Relaxed structures from a DFT study of AlCl3 adsorbed on amorphous Si2N2O with 1.7 NH2, 3.4 OH and 3.4 NH per nm²

They can include metastable forms and reference structures, such as a clean host or a free molecule. Learned potentials proposed many of the starting structures, and made any amorphous part.

A slab (AlCl3H24N38O18Si35), relaxed in r2SCAN+rVV10 with the first 43 atoms held:
119
Lattice="10.922 0 0 0.0679 10.7905 0 0 0 33" pbc="T T F"
H 0.708 9.594 5
H 10.115 7.177 5.79
N 0.896 10.101 5.853
H 7.609 5.787 5.981
H 4.85 7.588 6.139
H 3.106 3.447 6.18
H 0.412 4.178 6.151
H 6.426 8.573 6.28
H 3.903 5.499 6.486
H 7.761 3.693 6.649
O 9.733 1.228 6.785
H 4.053 0.94 6.923
N 7.094 8.241 6.956
Si 10.594 10.637 6.956
N 2.712 3.195 7.079
Si 4.576 6.609 7.206
Si 7.427 6.565 7.23
Si 10.137 7.73 7.165
N 9.49 9.339 7.226
N 7.232 0.273 7.261
Si 1.631 9.395 7.302
H 3.095 9.39 7.338
N 7.762 3.068 7.436
Si 1.142 3.917 7.402
H 6.286 0.528 7.525
Si 8.35 1.5 7.583
N 0.922 7.84 7.628
Si 3.59 1.934 7.909
Si 7.85 9.495 7.861
N 6.018 6.035 8.082
N 8.939 6.819 8.06
N 0.775 10.541 8.269
N 3.588 7.161 8.469
O 0.424 2.97 8.571
N 1.164 5.246 8.554
Si 1.85 6.815 8.665
O 4.874 2.335 8.835
O 2.588 1.441 9.069
Si 8.107 3.356 9.133
N 8.503 1.684 9.304
N 9.365 4.446 9.44
Si 9.002 6.091 9.548
Si 0.161 4.258 9.594
Si 1.46 0.436 9.608
N 7.661 9.644 9.607
Si 6.16 5.462 9.728
N 6.683 3.822 9.953
Si 7.776 0.519 10.237
Si 3.832 7.167 10.191
Si 5.586 2.542 10.283
O 10.338 6.607 10.286
N 2.103 7.254 10.347
O 2.453 10.031 10.266
N 7.519 6.303 10.387
O 4.779 5.861 10.491
N 0.442 1.039 10.892
N 6.262 1.071 10.919
O 4.395 8.357 11.149
Si 1.806 8.779 11.07
N 0.135 9.108 11.073
N 0.428 4.018 11.321
Si 7.959 9.206 11.325
O 4.67 3.281 11.395
N 8.8 10.726 11.527
Si 10.422 7.639 11.551
Si 10.466 10.611 11.683
Si 0.822 2.418 11.873
Si 7.993 6.409 12.035
N 8.822 7.909 11.966
N 2.455 2.228 12.35
Si 5.92 0.175 12.413
N 6.63 9.341 12.419
Si 3.654 3.393 12.603
Si 10.742 5.081 12.713
N 0.368 6.745 12.696
N 2.309 8.69 12.719
Si 3.987 8.967 12.667
N 4.306 10.7 12.742
N 8.983 5.157 12.755
O 3.167 4.822 13.116
O 10.901 2.15 13.265
N 6.864 6.456 13.29
O 10.709 10.478 13.308
Si 3.196 1.078 13.413
O 6.571 1.085 13.603
Si 6.455 8.105 13.728
Si 1.365 7.684 13.784
O 6.766 3.779 13.939
N 4.336 2.452 14.008
Si 7.74 5.096 14.022
N 4.784 8.232 13.962
Si 0.301 0.88 14.247
N 0.601 4.575 14.15
Si 6.11 2.385 14.434
N 1.992 0.667 14.528
Si 2.227 5.032 14.493
H 4.263 7.517 14.469
H 10.726 9.072 14.52
H 0.309 3.712 14.581
H 3.836 2.881 14.821
N 2.345 6.701 14.781
O 0.474 8.483 14.889
O 7.386 8.553 14.986
H 2.198 0.015 15.278
N 8.431 5.345 15.536
H 7.791 7.829 15.479
H 9.428 5.481 15.62
H 9.547 0.948 15.746
O 10.505 0.992 15.679
O 2.804 4.098 15.659
H 2.207 6.929 15.767
N 6.42 2.125 16.06
H 7.991 5.075 16.402
H 6.21 1.225 16.467
H 6.246 2.86 16.734
Cl 5.393 5.438 16.708
Al 3.49 4.509 17.228
Cl 2.217 5.947 18.143
Cl 3.819 2.711 18.297

A slab (AlCl3H24N38O18Si35), relaxed in r2SCAN+rVV10 with the first 43 atoms held:
119
Lattice="10.922 0 0 0.0679 10.7905 0 0 0 33" pbc="T T F"
H 0.708 9.594 5
H 10.115 7.177 5.79
N 0.896 10.101 5.853
H 7.609 5.787 5.981
H 4.85 7.588 6.139
H 3.106 3.447 6.18
H 0.412 4.178 6.151
H 6.426 8.573 6.28
H 3.903 5.499 6.486
H 7.761 3.693 6.649
O 9.733 1.228 6.785
H 4.053 0.94 6.923
N 7.094 8.241 6.956
Si 10.594 10.637 6.956
N 2.712 3.195 7.079
Si 4.576 6.609 7.206
Si 7.427 6.565 7.23
Si 10.137 7.73 7.165
N 9.49 9.339 7.226
N 7.232 0.273 7.261
Si 1.631 9.395 7.302
H 3.095 9.39 7.338
N 7.762 3.068 7.436
Si 1.142 3.917 7.402
H 6.286 0.528 7.525
Si 8.35 1.5 7.583
N 0.922 7.84 7.628
Si 3.59 1.934 7.909
Si 7.85 9.495 7.861
N 6.018 6.035 8.082
N 8.939 6.819 8.06
N 0.775 10.541 8.269
N 3.588 7.161 8.469
O 0.424 2.97 8.571
N 1.164 5.246 8.554
Si 1.85 6.815 8.665
O 4.874 2.335 8.835
O 2.588 1.441 9.069
Si 8.107 3.356 9.133
N 8.503 1.684 9.304
N 9.365 4.446 9.44
Si 9.002 6.091 9.548
Si 0.161 4.258 9.594
Si 1.455 0.441 9.608
N 7.651 9.666 9.619
Si 6.162 5.47 9.729
N 6.687 3.831 9.955
Si 3.834 7.183 10.186
Si 7.767 0.544 10.269
Si 5.562 2.574 10.29
O 10.334 6.61 10.295
N 2.102 7.26 10.346
O 2.444 10.039 10.276
N 7.524 6.312 10.387
O 4.801 5.903 10.5
N 0.416 1.038 10.877
N 6.273 1.128 11.003
O 4.39 8.383 11.133
Si 1.804 8.782 11.073
N 0.133 9.11 11.088
O 4.562 3.397 11.25
N 0.425 4.024 11.315
Si 7.957 9.213 11.333
Si 10.426 7.639 11.561
N 8.795 10.731 11.551
Si 10.464 10.615 11.695
Si 0.816 2.416 11.85
Si 8.009 6.415 12.026
N 8.825 7.916 11.98
N 2.439 2.226 12.287
N 6.638 9.329 12.442
Si 5.923 0.17 12.475
Si 3.645 3.39 12.553
Si 10.757 5.075 12.702
N 9 5.157 12.74
N 0.375 6.739 12.705
N 2.311 8.677 12.722
Si 3.985 8.971 12.657
N 4.308 10.68 12.745
O 3.153 4.824 13.101
O 10.88 2.154 13.24
N 6.869 6.429 13.283
O 10.731 10.481 13.325
Si 3.246 1.135 13.38
O 6.877 3.658 13.718
Si 6.438 8.071 13.723
O 6.59 0.983 13.766
N 4.38 2.431 13.788
Si 1.383 7.67 13.786
Si 7.721 5.048 13.948
N 4.77 8.183 13.931
N 0.604 4.552 14.147
Si 0.331 0.905 14.232
Si 5.998 2.411 14.248
H 4.225 7.486 14.432
N 2.022 0.761 14.512
H 0.312 3.663 14.52
Si 2.233 5.005 14.47
H 10.787 9.08 14.536
N 2.356 6.667 14.796
O 0.514 8.471 14.908
O 7.361 8.325 15.04
H 2.257 0.154 15.29
H 7.294 9.159 15.524
N 8.089 5.159 15.611
O 10.581 1.067 15.682
H 2.639 3.209 15.738
O 2.809 4.158 15.741
H 2.187 6.904 15.769
H 9.675 0.794 15.878
H 8.946 4.719 15.922
N 6.064 2.582 16.043
H 8.08 6.113 15.959
H 5.223 3.118 16.285
H 6.829 3.224 16.286
Cl 4.56 10.594 16.526
Cl 7.929 0.061 17.03
Al 6.043 1.056 17.254
Cl 5.745 1.903 19.15

A slab (H24N38O18Si35), relaxed in r2SCAN+rVV10 with the first 43 atoms held:
115
Lattice="10.922 0 0 0.0679 10.7905 0 0 0 29" pbc="T T F"
H 0.708 9.594 5
H 10.115 7.177 5.79
N 0.896 10.101 5.853
H 7.609 5.787 5.981
H 4.85 7.588 6.139
H 3.106 3.447 6.18
H 0.412 4.178 6.151
H 6.426 8.573 6.28
H 3.903 5.499 6.486
H 7.761 3.693 6.649
O 9.733 1.228 6.785
H 4.053 0.94 6.923
N 7.094 8.241 6.956
Si 10.594 10.637 6.956
N 2.712 3.195 7.079
Si 4.576 6.609 7.206
Si 7.427 6.565 7.23
Si 10.137 7.73 7.165
N 9.49 9.339 7.226
N 7.232 0.273 7.261
Si 1.631 9.395 7.302
H 3.095 9.39 7.338
N 7.762 3.068 7.436
Si 1.142 3.917 7.402
H 6.286 0.528 7.525
Si 8.35 1.5 7.583
N 0.922 7.84 7.628
Si 3.59 1.934 7.909
Si 7.85 9.495 7.861
N 6.018 6.035 8.082
N 8.939 6.819 8.06
N 0.775 10.541 8.269
N 3.588 7.161 8.469
O 0.424 2.97 8.571
N 1.164 5.246 8.554
Si 1.85 6.815 8.665
O 4.874 2.335 8.835
O 2.588 1.441 9.069
Si 8.107 3.356 9.133
N 8.503 1.684 9.304
N 9.365 4.446 9.44
Si 9.002 6.091 9.548
Si 0.161 4.258 9.594
Si 1.458 0.44 9.608
N 7.651 9.657 9.614
Si 6.162 5.466 9.729
N 6.686 3.828 9.954
Si 3.834 7.177 10.188
Si 7.765 0.536 10.253
Si 5.567 2.564 10.289
O 10.337 6.606 10.29
N 2.103 7.256 10.347
O 2.451 10.036 10.27
N 7.522 6.309 10.388
O 4.796 5.891 10.498
N 0.431 1.041 10.884
N 6.265 1.106 10.965
O 4.39 8.375 11.141
Si 1.806 8.781 11.067
N 0.135 9.107 11.069
O 4.599 3.36 11.302
N 0.42 4.018 11.322
Si 7.957 9.213 11.328
Si 10.424 7.64 11.549
N 8.798 10.731 11.534
Si 10.465 10.612 11.676
Si 0.831 2.415 11.867
Si 7.999 6.417 12.031
N 8.825 7.916 11.972
N 2.45 2.229 12.327
N 6.637 9.343 12.433
Si 5.926 0.189 12.457
Si 3.677 3.374 12.601
Si 10.745 5.072 12.707
N 0.363 6.741 12.701
N 2.308 8.681 12.718
Si 3.986 8.98 12.66
N 8.981 5.154 12.753
N 4.312 10.689 12.759
O 3.173 4.822 13.101
O 10.902 2.145 13.264
N 6.873 6.457 13.294
O 10.725 10.465 13.303
Si 3.243 1.13 13.418
O 6.609 1.038 13.686
Si 6.446 8.105 13.718
Si 1.373 7.673 13.775
N 4.358 2.428 13.889
O 6.729 3.764 13.919
N 4.773 8.211 13.95
Si 7.714 5.059 13.983
Si 0.329 0.872 14.228
N 0.604 4.573 14.154
Si 6.006 2.376 14.391
H 4.245 7.466 14.398
N 2.013 0.676 14.52
H 0.328 3.685 14.542
Si 2.244 5.012 14.463
H 10.78 9.091 14.516
N 2.348 6.679 14.781
O 0.494 8.472 14.899
O 7.339 8.529 15.023
H 2.282 10.745 15.204
H 3.335 3.371 15.43
H 7.742 7.789 15.49
N 8.297 5.26 15.567
H 9.543 0.862 15.65
O 10.5 0.957 15.658
O 2.82 4.146 15.71
H 9.261 5.55 15.672
H 2.207 6.918 15.757
N 6.299 2.198 16.063
H 8.062 4.563 16.259
H 6.241 1.266 16.448
H 5.912 2.865 16.714
